Relaxed structures: Fm-3m LaH2(110) on Fm-3m MgO(100)

3 cells of LaH2(110) on 8 of MgO(100), with [001] along [011]; the film is strained by +4.7% and −1.3% in the plane and −1.2% along its normal. The learned potential PET-MAD placed the film on the substrate, for up to three pairs of terminations. DFT then relaxed up to 6 Å on each side of the interface, with the rest of the substrate held and the rest of the film rigid, and the same atoms of each slab alone.

The interface (36 H, 18 La, 72 Mg and 72 O atoms), relaxed in r2SCAN+rVV10:
198
Lattice="5.9181 0 0 0 11.8363 0 0 0 43.2" pbc="T T F"
Mg 2.956 0 7.041
Mg 5.915 0 7.041
O 1.477 1.479 7.025
O 4.436 1.479 7.025
Mg 2.956 2.959 7.041
Mg 5.915 2.959 7.041
O 1.477 4.438 7.025
O 4.436 4.438 7.025
Mg 2.956 5.918 7.041
Mg 5.915 5.918 7.041
O 1.477 7.397 7.025
O 4.436 7.397 7.025
Mg 2.956 8.877 7.041
Mg 5.915 8.877 7.041
O 1.477 10.357 7.025
O 4.436 10.357 7.025
O 2.956 0 9.148
O 5.915 0 9.148
Mg 1.477 1.479 9.13
Mg 4.436 1.479 9.13
O 2.956 2.959 9.148
O 5.915 2.959 9.148
Mg 1.477 4.439 9.13
Mg 4.436 4.439 9.13
O 2.956 5.918 9.148
O 5.915 5.918 9.148
Mg 1.477 7.397 9.13
Mg 4.436 7.397 9.13
O 2.956 8.877 9.148
O 5.915 8.877 9.148
Mg 1.477 10.357 9.13
Mg 4.436 10.357 9.13
Mg 2.957 0 11.224
Mg 5.916 0 11.224
O 1.478 1.479 11.242
O 4.437 1.479 11.242
Mg 2.957 2.959 11.224
Mg 5.916 2.959 11.224
O 1.478 4.438 11.242
O 4.437 4.438 11.242
Mg 2.957 5.918 11.224
Mg 5.916 5.918 11.224
O 1.478 7.397 11.242
O 4.437 7.397 11.242
Mg 2.957 8.877 11.224
Mg 5.916 8.877 11.224
O 1.478 10.356 11.242
O 4.437 10.356 11.242
O 0 0 13.324
O 2.959 0 13.324
Mg 1.48 1.48 13.324
Mg 4.439 1.48 13.324
O 0 2.959 13.324
O 2.959 2.959 13.324
Mg 1.48 4.439 13.324
Mg 4.439 4.439 13.324
O 0 5.918 13.324
O 2.959 5.918 13.324
Mg 1.48 7.398 13.324
Mg 4.439 7.398 13.324
O 0 8.877 13.324
O 2.959 8.877 13.324
Mg 1.48 10.357 13.324
Mg 4.439 10.357 13.324
Mg 0 0 15.416
Mg 2.959 0 15.416
O 1.48 1.48 15.416
O 4.439 1.48 15.416
Mg 0 2.959 15.416
Mg 2.959 2.959 15.416
O 1.48 4.439 15.416
O 4.439 4.439 15.416
Mg 0 5.918 15.416
Mg 2.959 5.918 15.416
O 1.48 7.398 15.416
O 4.439 7.398 15.416
Mg 0 8.877 15.416
Mg 2.959 8.877 15.416
O 1.48 10.357 15.416
O 4.439 10.357 15.416
O 0 0 17.509
O 2.959 0 17.509
Mg 1.48 1.48 17.509
Mg 4.439 1.48 17.509
O 0 2.959 17.509
O 2.959 2.959 17.509
Mg 1.48 4.439 17.509
Mg 4.439 4.439 17.509
O 0 5.918 17.509
O 2.959 5.918 17.509
Mg 1.48 7.398 17.509
Mg 4.439 7.398 17.509
O 0 8.877 17.509
O 2.959 8.877 17.509
Mg 1.48 10.357 17.509
Mg 4.439 10.357 17.509
Mg 2.964 0.015 19.59
Mg 5.914 0.015 19.59
O 1.48 1.498 19.614
O 4.439 1.497 19.608
Mg 2.963 2.973 19.632
Mg 5.915 2.973 19.632
O 1.48 4.439 19.649
O 4.439 4.439 19.637
Mg 2.963 5.904 19.633
Mg 5.915 5.904 19.633
O 1.48 7.379 19.616
O 4.439 7.38 19.61
Mg 2.964 8.862 19.591
Mg 5.914 8.862 19.591
O 1.48 10.356 19.581
O 4.439 10.356 19.582
Mg 1.48 10.356 21.614
Mg 4.439 10.356 21.649
O 2.971 0.009 21.653
O 5.907 0.009 21.653
Mg 1.48 1.503 21.708
Mg 4.439 1.493 21.724
Mg 1.48 7.375 21.712
Mg 4.439 7.385 21.726
O 2.972 8.868 21.656
O 5.907 8.868 21.656
O 2.98 2.96 21.783
O 5.898 2.96 21.783
Mg 1.48 4.438 21.811
Mg 4.439 4.438 21.81
O 2.98 5.917 21.785
O 5.898 5.917 21.785
O 1.481 10.358 23.642
Mg 0.055 8.941 23.695
Mg 2.906 8.941 23.696
Mg 0.055 11.775 23.688
Mg 2.906 11.775 23.689
O 1.48 1.411 23.76
O 1.48 7.465 23.766
O 4.44 10.359 23.75
O 1.481 4.437 23.88
O 4.44 1.356 23.962
Mg 0.065 2.894 23.974
Mg 2.897 2.894 23.974
Mg 0.065 5.98 23.977
Mg 2.896 5.98 23.977
O 4.44 7.52 23.968
O 4.44 4.436 24.08
H 2.983 2.566 26.115
H 5.9 2.565 26.115
H 2.982 6.289 26.115
H 5.901 6.289 26.115
H 3.082 10.339 26.338
H 5.801 10.339 26.338
La 4.442 0.56 26.468
La 4.442 8.288 26.474
La 4.442 4.428 26.583
H 0.046 0.481 28.239
H 2.921 0.481 28.239
La 1.483 2.441 28.235
La 1.483 6.407 28.238
H 0.049 8.368 28.244
H 2.918 8.368 28.243
La 1.483 10.343 28.21
H 0.111 4.424 28.309
H 2.856 4.424 28.309
La 4.443 0.5 30.212
H 0.036 2.454 30.216
H 2.931 2.454 30.215
La 4.443 4.424 30.221
H 0.036 6.394 30.217
H 2.931 6.394 30.217
La 4.442 8.348 30.213
H 0.003 10.343 30.214
H 2.965 10.343 30.214
H 2.985 0.479 32.167
H 5.895 0.479 32.166
La 1.485 2.451 32.167
H 2.985 4.425 32.167
H 5.895 4.424 32.166
La 1.485 6.396 32.167
H 2.985 8.37 32.167
H 5.895 8.37 32.166
La 1.485 10.342 32.167
H 3.003 2.451 34.133
H 5.882 2.45 34.136
H 3.003 6.397 34.133
H 5.882 6.396 34.136
H 3.003 10.342 34.133
H 5.882 10.341 34.136
La 4.446 0.476 34.195
La 4.446 4.422 34.195
La 4.446 8.367 34.195
La 1.486 2.449 35.878
La 1.486 6.394 35.878
La 1.486 10.339 35.878
H 0.124 0.474 36.131
H 2.842 0.475 36.121
H 0.124 4.42 36.131
H 2.842 4.42 36.121
H 0.124 8.365 36.131
H 2.842 8.365 36.121

The strained slab of Fm-3m LaH2(110) alone (36 H and 18 La atoms), relaxed in r2SCAN+rVV10:
54
Lattice="5.9181 0 0 0 11.8363 0 0 0 23.04" pbc="T T F"
H 3.066 2.448 6.62
H 5.821 2.449 6.624
H 3.066 6.394 6.62
H 5.821 6.394 6.624
H 3.066 10.339 6.62
H 5.821 10.339 6.624
La 4.445 0.476 6.812
La 4.445 4.422 6.812
La 4.445 8.367 6.812
H 0.033 0.477 8.57
H 2.939 0.477 8.569
La 1.486 2.45 8.559
H 0.033 4.423 8.57
H 2.939 4.422 8.569
La 1.486 6.395 8.559
H 0.033 8.368 8.57
H 2.939 8.368 8.569
La 1.486 10.341 8.559
La 4.445 0.478 10.545
H 0.022 2.45 10.549
H 2.949 2.45 10.549
La 4.445 4.423 10.545
H 0.022 6.396 10.549
H 2.949 6.396 10.549
La 4.445 8.369 10.545
H 0.022 10.341 10.549
H 2.949 10.341 10.549
H 2.987 0.478 12.503
H 5.897 0.478 12.502
La 1.487 2.45 12.503
H 2.987 4.424 12.503
H 5.897 4.423 12.502
La 1.487 6.395 12.503
H 2.987 8.369 12.503
H 5.897 8.369 12.502
La 1.487 10.341 12.503
La 4.448 0.475 14.531
H 5.884 2.449 14.472
H 3.005 2.45 14.469
La 4.448 4.421 14.531
H 3.005 6.396 14.469
H 5.884 6.394 14.472
La 4.448 8.366 14.531
H 3.005 10.341 14.469
H 5.884 10.34 14.472
La 1.488 2.447 16.214
La 1.488 6.393 16.214
La 1.488 10.338 16.214
H 0.126 0.473 16.466
H 2.844 0.473 16.457
H 0.126 4.419 16.466
H 2.844 4.419 16.457
H 0.126 8.364 16.466
H 2.844 8.364 16.457
